Relaxed structures: amorphous Al42Hf36Y22 oxide

A learned potential made each cell by melting and quenching, and DFT then relaxed it at 0 K.

A cell of the glass, with its volume free (Al16Hf14O64Y8), relaxed in r2SCAN+rVV10:
102
Lattice="10.6166 0 0 0 10.6166 0 0 0 10.6166" pbc="T T T"
O 3.58 2.826 0.057
O 7.909 9.878 0.103
O 3.435 6.667 0.233
Al 9.57 9.335 0.352
O 1.861 9.187 0.525
Al 7.473 1.045 0.561
O 5.906 1.958 0.595
Y 2.66 4.657 0.904
O 9.555 7.71 0.908
O 4.784 9.801 0.874
Hf 4.053 1.145 1.147
O 2.025 1.04 1.175
Al 2.454 7.705 1.227
Hf 10.589 2.023 1.317
O 5.011 4.654 1.313
O 9.505 5.185 1.316
O 10.325 10.575 1.291
Y 7.392 4.683 1.533
Hf 6.511 8.856 1.462
O 8.548 2.207 1.592
O 7 6.886 1.867
O 1.041 3.577 1.969
O 1.216 6.715 2.067
O 6.923 0.187 2.165
Hf 9.832 6.677 2.71
Y 1.423 10.092 2.714
O 3.952 2.55 2.754
O 3.054 8.308 2.831
O 6.554 3.475 3.117
Al 4.749 4.167 3.061
O 0.42 1.552 3.322
O 2.964 4.801 3.297
O 5.705 8.37 3.321
O 3.666 0.157 3.393
Hf 7.529 1.639 3.427
O 8.205 5.602 3.557
Al 7.095 7.213 3.723
O 8.612 8.18 3.69
Hf 1.728 3.122 3.817
Al 4.282 9.195 4.003
Al 4.236 1.608 4.195
Y 2.314 6.713 4.296
O 8.689 0.305 4.428
O 0.341 9.101 4.413
O 0.232 6.153 4.495
O 5.883 1.456 4.648
O 8.511 2.877 4.747
O 5.169 4.631 4.721
Hf 7.207 4.533 5.012
Al 9.173 9.275 5.053
O 3.259 2.621 5.246
O 0.415 3.571 5.182
O 3.049 8.707 5.326
O 6.686 6.695 5.394
O 1.456 0.978 5.481
Hf 9.98 1.598 5.484
O 5.401 9.596 5.508
Al 10.404 5.126 5.861
Al 5.912 0.502 6.134
Hf 1.348 9.587 6.158
O 8.739 5.417 6.297
O 3.402 6.101 6.344
O 8.328 8.542 6.533
O 10 10.367 6.487
Y 4.943 7.729 6.592
Al 2.597 1.525 6.74
O 6.607 3.921 6.834
Y 4.374 4.067 6.811
O 4.354 1.092 6.896
O 7.297 1.146 6.985
Al 7.911 6.85 7.026
O 0.94 7.937 7.14
O 9.657 2.484 7.312
O 0.679 5.14 7.364
O 2.325 2.915 7.733
O 1.922 0.112 7.819
O 6.363 6.676 7.963
Y 8.154 10.248 8.25
Hf 7.744 3.024 8.256
Y 2.34 6.356 8.397
Al 10.436 8.068 8.44
Hf 0.501 3.409 8.473
Al 4.878 1.031 8.585
O 8.997 7.066 8.594
O 3.996 8.004 8.615
O 5.852 10.168 8.595
O 5.549 2.615 8.721
O 4.087 4.968 8.912
O 9.211 4.208 9.178
O 10.247 9.633 9.301
O 8.036 1.523 9.557
O 0.774 7.228 9.634
O 3.665 0.323 9.693
Hf 5.405 6.266 9.691
Al 4.748 9.238 9.706
Hf 1.549 0.107 9.859
O 0.459 1.849 9.918
O 1.09 4.729 9.937
O 6.633 4.592 9.975
Hf 9.969 5.886 10.116
Al 5.216 3.423 10.303
O 5.99 8.059 10.311

A cell of the glass, with its volume free (Al16Hf13O62Y8), relaxed in r2SCAN+rVV10:
99
Lattice="10.6761 0 0 0 10.6761 0 0 0 10.6761" pbc="T T T"
Hf 10.655 0.088 0.108
Hf 2.809 8.085 0.131
O 8.883 1.156 0.253
Hf 2.388 2.612 0.35
O 10.473 7.587 0.415
O 4.03 4.065 0.529
O 4.609 6.888 0.52
Hf 9.496 3.076 0.828
Y 6.249 3.623 0.795
Y 0.856 5.655 0.785
O 6.332 1.424 0.867
O 1.574 9.647 0.906
O 7.403 5.783 1.009
O 0.491 1.946 1.08
O 6.742 9.598 1.085
Hf 6.519 7.583 1.18
Al 7.835 0.279 1.412
O 4.135 9.595 1.401
O 3.162 1.37 1.7
O 9.586 9.977 1.741
O 9.921 4.774 1.827
O 2.292 7.147 1.905
O 1.961 3.954 1.96
Al 9.881 8.258 1.953
Al 2.464 10.466 2.208
O 8.006 3.103 2.253
Y 3.812 5.429 2.475
O 8.274 7.678 2.491
O 6.004 4.722 2.92
O 5.526 7.63 3.013
Al 4.667 9.132 3.032
Y 8.233 5.409 3.095
O 7.89 0.501 3.17
O 1.271 0.654 3.217
O 0.249 8.171 3.408
Hf 2.185 2.539 3.511
O 3.946 3.387 3.594
O 2.993 9.285 3.563
Al 7.804 2.137 3.722
Al 1.98 7.793 3.663
Y 10.032 0.216 3.942
O 2.604 6.197 4.187
Al 5.411 3.856 4.349
O 5.481 10.012 4.298
O 9.364 2.304 4.492
Y 7.27 8.417 4.574
O 6.454 2.509 4.781
O 1.413 3.659 4.9
O 7.882 6.435 4.974
O 2.847 1.2 5.094
O 10.564 6.128 5.119
O 9.312 9.229 5.143
Al 1.474 5.36 5.225
Al 10.553 7.927 5.393
O 1.657 8.223 5.568
O 5.053 4.903 5.663
Hf 4.217 10.554 5.749
O 0.013 0.971 6.301
Al 9.492 2.478 6.301
O 8.087 3.713 6.443
Al 1.721 1.209 6.467
Al 6.813 2.353 6.603
Y 9.067 5.628 6.695
O 4.376 8.748 6.72
O 5.089 1.233 6.835
O 8.166 1.261 6.841
O 7.161 8.879 6.759
O 1.959 5.825 6.94
O 10.577 3.691 7.169
O 10.135 7.929 7.201
Hf 2.633 7.789 7.292
Y 8.998 10 7.299
O 2.525 10.467 7.251
O 2.461 2.448 7.497
Hf 5.459 5.148 7.528
O 7.131 6.246 7.743
O 5.89 3.199 7.85
Al 4.265 2.472 8.028
Hf 1.557 4.19 8.118
Hf 5.953 8.374 8.192
O 4.388 6.798 8.279
O 3.69 4.231 8.546
Al 2.823 0.14 8.941
O 9.739 6.165 9.024
O 1.582 8.214 8.957
Al 10.455 7.862 9.076
O 6.268 10.124 9.059
O 9.898 9.596 9.302
O 4.015 1.454 9.522
O 3.777 9.457 9.554
O 1.509 0.958 9.713
O 5.887 5.029 9.684
Hf 7.845 5.766 9.682
O 7.005 7.668 9.872
O 0.977 3.86 10.015
Al 4.142 5.465 9.972
O 8.272 3.82 10.141
O 2.478 6.148 10.057
Hf 5.28 0.013 10.645

A cell of the glass, with its volume free (Al15Hf13O62Y9), relaxed in r2SCAN+rVV10:
99
Lattice="10.6137 0 0 0 10.6137 0 0 0 10.6137" pbc="T T T"
O 8.943 4.752 0.075
Al 10.358 5.844 0.069
O 7.934 1.712 0.38
O 6.784 9.232 0.358
Al 1.673 1.701 0.546
Hf 4.712 2.859 0.632
O 3.791 9.78 0.553
Al 9.291 2.973 0.745
Y 4.916 7.776 1.043
O 0.336 2.61 1.329
O 0.996 5.668 1.295
O 9.644 10.199 1.374
O 3.175 2.005 1.611
O 6.19 3.745 1.576
O 3.513 4.484 1.617
Hf 7.313 5.444 1.552
Hf 7.689 10.558 1.584
O 0.81 8.424 1.768
O 1.649 0.275 1.942
O 5.64 1.142 1.995
Hf 3.741 0.146 2.283
O 8.498 3.8 2.397
O 5.698 6.237 2.536
Al 1.275 6.908 2.518
Al 0.287 9.952 2.744
O 8.467 6.544 2.821
O 3.012 6.99 2.821
O 7.219 9.18 3.045
O 4.514 9.099 3.121
Y 1.457 2.447 3.229
Hf 6.833 2.547 3.235
O 8.222 1.081 3.265
Hf 4.116 5.279 3.395
Al 8.372 8.075 3.7
O 9.896 8.911 3.838
O 0.327 0.676 4.058
O 0.446 6.419 4.084
O 3.105 1.207 4.223
O 5.379 3.829 4.152
Al 3.473 8.177 4.279
O 2.832 3.829 4.447
Y 9.17 4.949 4.382
O 1.793 8.798 4.456
O 10.591 3.258 4.567
O 5.697 1.473 4.677
Al 4.201 2.541 4.834
Y 6.149 9.975 4.833
Al 0.307 7.971 4.926
O 7.962 3.004 4.963
O 4.021 6.594 5.048
Hf 9.371 1.481 5.14
O 7.315 5.466 5.449
O 8.209 7.986 5.483
O 3.957 9.546 5.518
Y 2.029 0.012 5.784
O 8.02 0.114 5.851
Y 1.188 3.884 6.309
Y 6.474 3.677 6.413
O 5.886 8.484 6.515
O 10.457 0.227 6.557
O 4.425 2.889 6.563
O 10.604 8.207 6.628
Al 3.719 6.278 6.759
Hf 7.072 6.888 6.804
O 10.08 5.235 6.925
O 9.818 2.645 7.04
Hf 8.936 9.463 7.115
O 1.758 1.912 7.225
Al 4.34 9.003 7.201
O 2.439 5.279 7.332
O 3.039 7.8 7.26
O 5.259 5.924 7.509
O 3.442 10.44 7.963
Y 1.08 6.99 8.108
O 7.453 5.317 8.238
Y 3.677 2.041 8.341
O 7.443 2.844 8.262
O 7.857 8.102 8.275
Hf 0.116 1.248 8.357
Hf 9.144 4.119 8.373
O 7.278 0.01 8.514
O 9.837 10.075 8.902
O 4.975 8.742 8.98
Al 5.85 5.467 9.157
Al 6.709 9.125 9.22
Al 7.085 1.528 9.358
O 0.742 5.127 9.415
O 1.818 8.629 9.464
Al 3.356 9.446 9.5
O 9.902 2.628 9.592
O 4.689 4.244 9.673
O 5.353 1.618 9.779
O 1.329 0.563 9.886
O 10.118 7.432 10.02
O 2.607 2.912 10.084
O 3.524 6.675 10.337
Hf 2.591 5.007 10.502
Hf 0.238 9.225 10.514
O 6.428 6.334 10.576

A cell of the glass, with its volume free (Al16Hf14O64Y8), relaxed in r2SCAN+rVV10:
102
Lattice="10.7472 0 0 0 10.7472 0 0 0 10.7472" pbc="T T T"
Al 4.583 2.237 0.058
O 10.148 3.681 0.067
Hf 0.274 5.7 0.055
O 4.933 9.489 0.079
Hf 9.168 0.447 0.229
O 2.887 1.902 0.215
Hf 6.786 4.71 0.229
Al 3.676 8.145 0.187
Al 2.188 0.208 0.312
O 1.985 6.603 0.626
O 4.652 6.56 0.59
O 9.33 6.516 0.84
O 0.56 1.086 0.911
O 7.817 8.681 0.948
O 5.39 1.634 1.455
O 7.939 3.495 1.464
Y 6.333 10.137 1.691
Al 9.654 3.62 1.813
O 6.785 5.864 1.906
O 2.742 0.155 2.086
O 8.327 0.612 2.12
O 0.103 4.881 2.176
O 3.527 8.06 2.224
Al 2.195 6.835 2.347
Al 5.216 6.785 2.25
Hf 8.206 7.305 2.338
Al 1.051 1.397 2.566
O 6.28 8.145 2.928
Hf 4.021 1.655 3.015
O 10.313 2.403 2.981
O 2.185 2.659 2.983
O 1.052 7.944 3.073
Y 7.015 2.436 3.238
O 9.152 8.927 3.302
O 2.376 5.562 3.527
O 0.682 0.029 3.565
O 5.686 0.558 3.618
Hf 2.503 9.449 3.646
O 4.956 3.246 3.72
Hf 9.449 0.118 3.785
Hf 1.085 4.177 3.823
O 4.935 6.155 3.886
O 9.067 6.497 4.111
O 8.258 3.847 4.41
Hf 10.442 7.958 4.647
O 3.194 0.742 4.689
O 4.199 9.129 4.652
O 8.19 1.197 4.895
Hf 5.655 7.792 4.929
O 1.535 8.843 5.312
Y 4.682 4.598 5.388
Al 8.474 5.349 5.363
O 0.098 4.643 5.508
O 9.954 9.798 5.515
O 6.828 9.253 5.643
O 2.354 3.45 5.682
Y 5.228 0.145 5.768
O 6.897 6.203 5.844
Al 8.248 2.753 5.886
Al 2.621 1.711 6.06
O 6.437 2.921 6.075
O 1.219 0.782 6.581
O 4.452 7.212 6.55
O 10.205 7.292 6.563
Al 0.793 9.758 6.613
Al 1.211 4.229 6.827
O 4.116 1.926 6.919
O 8.579 4.338 6.878
Y 8.288 10.212 6.955
O 9.26 1.882 7.137
O 6.608 0.707 7.546
Al 3.474 8.305 7.617
O 4.47 9.753 7.622
O 1.798 5.659 7.661
O 1.79 8.827 7.829
Al 0.062 1.144 7.949
Hf 5.729 2.676 7.936
O 4.96 4.638 7.86
Al 0.322 6.617 7.913
Y 6.189 6.652 7.884
O 10.353 10.08 7.991
O 0.696 2.989 8.075
O 7.185 8.736 8.446
Hf 9.186 3.54 8.614
O 10.111 5.356 8.864
O 3.915 7.515 9.146
Hf 5.785 10.229 9.099
O 1.412 0.578 9.32
O 7.319 3.375 9.297
O 5.043 1.391 9.399
O 0.243 7.519 9.449
Al 0.85 9.309 9.378
O 9.836 1.66 9.494
Y 3.538 5.412 9.648
O 7.259 6.121 9.698
Y 8.709 7.931 9.927
Hf 1.056 2.525 10.134
O 1.807 4.332 10.239
O 7.373 0.118 10.3
O 10.151 9.617 10.531
O 4.962 3.932 10.637
O 2.235 9.263 10.613

A cell of the glass, with its volume free (Al16Hf14O64Y8), relaxed in r2SCAN+rVV10:
102
Lattice="10.8555 0 0 0 10.8555 0 0 0 10.8555" pbc="T T T"
O 6.398 3.399 0.132
Hf 10.563 5.823 0.44
O 6.313 6.089 0.408
Al 8.852 0.709 0.464
O 1.917 1.534 0.712
O 6.033 8.832 0.829
O 1.801 9.703 0.839
O 3.768 6.686 0.936
Y 4.894 1.835 1.04
O 0.416 7.654 1.033
O 8.705 9.789 1.02
Hf 7.671 4.695 1.113
O 1.336 4.843 1.12
O 4.048 3.896 1.303
O 8.942 2.183 1.455
O 6.929 0.676 1.635
O 9.606 4.794 1.809
Al 7.11 9.809 1.84
Hf 5.767 7.253 2.022
Y 0.095 2.992 2.12
Hf 2.962 5.252 2.224
Hf 2.013 0.211 2.268
O 4.016 0.266 2.384
O 7.561 6.444 2.443
O 0.153 0.878 2.782
Al 0.808 7.957 2.786
O 7.216 3.902 2.877
Hf 7.643 1.953 3.147
O 5.535 2.09 3.306
O 6.858 8.883 3.327
O 1.998 6.777 3.441
O 4.692 6.394 3.466
O 1.265 9.469 3.517
O 2.529 1.939 3.65
O 10.378 7.127 3.635
O 0.943 4.221 3.753
Al 4.142 1.164 4.016
O 8.52 0.135 4.086
O 9.568 2.544 4.142
O 3.403 4.467 4.112
Hf 8.414 6.583 4.245
Al 10.131 0.852 4.284
Y 5.562 4.11 4.407
Al 0.485 5.795 4.468
Al 2.181 3.33 4.644
Al 7.526 9.73 4.931
O 3.291 10.638 4.889
O 9.699 5.233 5.015
Hf 3.473 6.665 5.141
Al 1.659 10.035 5.145
O 5.97 10.691 5.229
O 7.265 2.595 5.276
O 7.025 5.577 5.329
O 8.38 8.177 5.394
O 0.509 0.484 5.536
O 4.62 2.211 5.65
O 4.501 8.193 5.806
O 1.634 5.916 5.868
Hf 9.051 3.555 5.957
Al 4.488 9.908 5.964
Al 6.187 1.418 6.062
O 4.502 5.361 6.218
O 1.681 8.81 6.298
O 1.82 3.006 6.353
O 8.036 10.061 6.752
Al 0.673 1.692 6.899
O 9.835 2.072 6.958
Al 8.715 8.449 7.2
O 4.261 0.091 7.339
O 10.513 4.559 7.329
Hf 6.156 5.621 7.317
O 7.97 4.439 7.532
O 10.24 7.511 7.504
O 6.726 1.343 7.688
Al 1.025 8.16 7.724
Y 3.739 2.382 7.777
Hf 1.562 5.132 7.82
O 7.733 7.02 7.832
O 1.614 1.217 8.292
O 5.559 3.931 8.312
O 2.211 7.004 8.362
Al 7.603 10.735 8.393
Hf 9.346 5.745 8.467
O 2.898 4.138 8.854
O 5.303 6.603 8.858
O 8.721 9.272 8.959
O 6.178 9.806 8.999
Al 4.679 10.666 9.002
Y 7.41 2.897 9.112
O 0.804 9.109 9.246
O 0.365 5.641 9.438
O 4.475 1.422 9.728
O 3.318 9.843 9.684
O 8.07 0.939 9.781
Y 6.848 7.883 9.783
Hf 1.613 0.238 10.053
O 8.797 4.595 10.134
Y 4.657 4.861 10.173
O 9.127 7.132 10.366
Y 2.585 8.006 10.413
Hf 10.022 9.012 10.492
O 10.48 0.214 10.593

A cell of the glass, with its volume free (Al16Hf13O62Y8), relaxed in r2SCAN+rVV10:
99
Lattice="10.5894 0 0 0 10.5894 0 0 0 10.5894" pbc="T T T"
Hf 5.349 9.235 0.41
O 10.535 2.646 0.546
O 4.632 7.335 0.486
O 4.554 4.567 0.552
Hf 0.759 5.927 0.65
O 7.353 9.619 0.627
Al 9.764 1.109 0.7
Hf 8.037 6.115 0.732
Al 2.9 7.741 0.741
O 7.617 4.094 0.815
O 1.081 8.022 0.781
O 0.479 10.573 0.885
O 3.359 9.466 1.087
O 1.735 4.447 1.254
O 5.879 2.204 1.496
O 8.409 1.389 1.814
O 9.682 5.718 1.822
O 6.592 6.603 1.898
Al 0.442 9.233 1.935
O 3.434 1.697 2.054
Al 7.422 2.931 2.132
Hf 4.75 5.805 2.077
O 2.936 6.76 2.299
O 5.555 10.019 2.366
O 9.384 8.986 2.464
Y 1.498 2.77 2.557
Hf 7.589 10.153 2.586
Al 4.867 2.621 2.92
Hf 3.53 10.341 2.992
O 1.592 9.372 3.242
O 3.795 4.066 3.318
O 0.063 1.26 3.371
O 6.359 3.593 3.482
O 8.76 3.616 3.494
Al 9.925 5.343 3.532
O 0.189 6.99 3.79
Al 9.16 7.962 3.951
O 3.926 8.638 4.011
O 7.474 8.704 3.97
Al 9.241 1.971 4.077
O 0.62 4.281 4.137
O 8.446 6.244 4.139
O 7.751 0.92 4.219
Hf 2.126 7.544 4.229
O 4.946 1.47 4.349
O 5.505 5.879 4.35
O 2.591 0.86 4.472
Al 4.12 4.846 4.897
Hf 7.357 4.762 4.892
Y 5.721 8.121 4.995
Al 6.379 1.005 5.345
O 9.68 9.051 5.275
Y 0.79 10.561 5.299
O 2.958 6.049 5.359
Al 3.543 1.895 5.567
O 9.882 2.073 5.721
O 1.837 8.523 5.913
O 4.443 3.482 5.989
O 2.031 2.769 6.134
Hf 0.371 3.965 6.128
O 5.728 10.137 6.079
O 9.024 4.657 6.211
O 6.891 2.273 6.467
Al 8.792 8.841 6.719
O 6.422 5.018 6.76
O 7.667 7.441 6.867
O 4.746 7.882 6.964
O 3.714 1.025 7.153
Al 5.743 3.417 7.196
O 0.76 5.682 7.161
Y 2.581 7.028 7.43
O 0.683 0.467 7.548
O 8.014 10.173 7.525
Y 8.974 1.545 7.629
Hf 4.605 9.848 7.836
Y 9.38 6.189 7.957
Hf 6.012 6.673 8.029
Hf 2.026 2.007 8.102
O 9.865 8.426 8.103
O 0.235 3.054 8.154
O 4.308 5.729 8.383
O 2.963 8.933 8.61
O 5.702 3.125 8.931
O 8.468 3.077 9.115
O 6.223 8.501 9.092
O 2.919 3.469 9.202
O 7.228 5.613 9.378
Hf 8.211 9.252 9.406
Y 1.066 9.846 9.394
O 5.079 0.126 9.635
O 9.291 0.367 9.715
O 2.399 0.933 9.7
Al 10.086 3.479 9.702
Al 7.052 3.847 9.75
Al 3.516 5.008 9.771
O 10.129 5.215 9.826
O 2.386 6.399 10.007
O 8.851 7.556 10.234
Y 4.234 2.056 10.492
